Relaxed crystal structures

LiSc6Ir5 (Immm), relaxed in r2SCAN:
{"group": "Immm", "cell": {"a": 4.575, "b": 6.371, "c": 13.81}, "sites": [["Li", "2a", 0, 0, 0], ["Sc", "4h", 0, 0.2468, 0.5], ["Sc", "8l", 0, 0.2512, 0.1689], ["Ir", "2d", 0.5, 0, 0.5], ["Ir", "4i", 0, 0, 0.3339], ["Ir", "4j", 0.5, 0, 0.165]]}

Sc6Ni2Pd (Immm), relaxed in r2SCAN:
{"group": "Immm", "cell": {"a": 8.763, "b": 8.943, "c": 8.836}, "sites": [["Sc", "8l", 0, 0.2019, 0.1733], ["Sc", "8m", 0.3025, 0, 0.2473], ["Sc", "8n", 0.3186, 0.2712, 0], ["Ni", "4e", 0.1482, 0, 0], ["Ni", "4i", 0, 0, 0.3745], ["Pd", "2b", 0, 0.5, 0.5], ["Pd", "2d", 0.5, 0, 0.5]]}

Sc6Ni2Pd (P-3m1), relaxed in r2SCAN:
{"group": "P-3m1", "cell": {"a": 8.589, "c": 21.309}, "sites": [["Sc", "1a", 0, 0, 0], ["Sc", "2d", "1/3", "2/3", 0.6607], ["Sc", "3f", 0.5, 0, 0.5], ["Sc", "6i", 0.855, 0.145, 0.1642], ["Sc", "6i", 0.2098, 0.7902, 0.233], ["Sc", "6i", 0.8763, 0.1237, 0.5615], ["Sc", "6i", 0.5424, 0.4576, 0.8954], ["Sc", "6i", 0.7911, 0.2089, 0.0195], ["Sc", "6i", 0.4558, 0.5442, 0.3581], ["Sc", "6i", 0.124, 0.876, 0.6836], ["Ni", "2c", 0, 0, 0.2315], ["Ni", "2d", "1/3", "2/3", 0.4571], ["Ni", "6i", 0.1262, 0.8738, 0.0882], ["Ni", "6i", 0.7791, 0.2209, 0.4321], ["Pd", "2d", "1/3", "2/3", 0.8752], ["Pd", "6i", 0.4497, 0.5503, 0.7636]]}
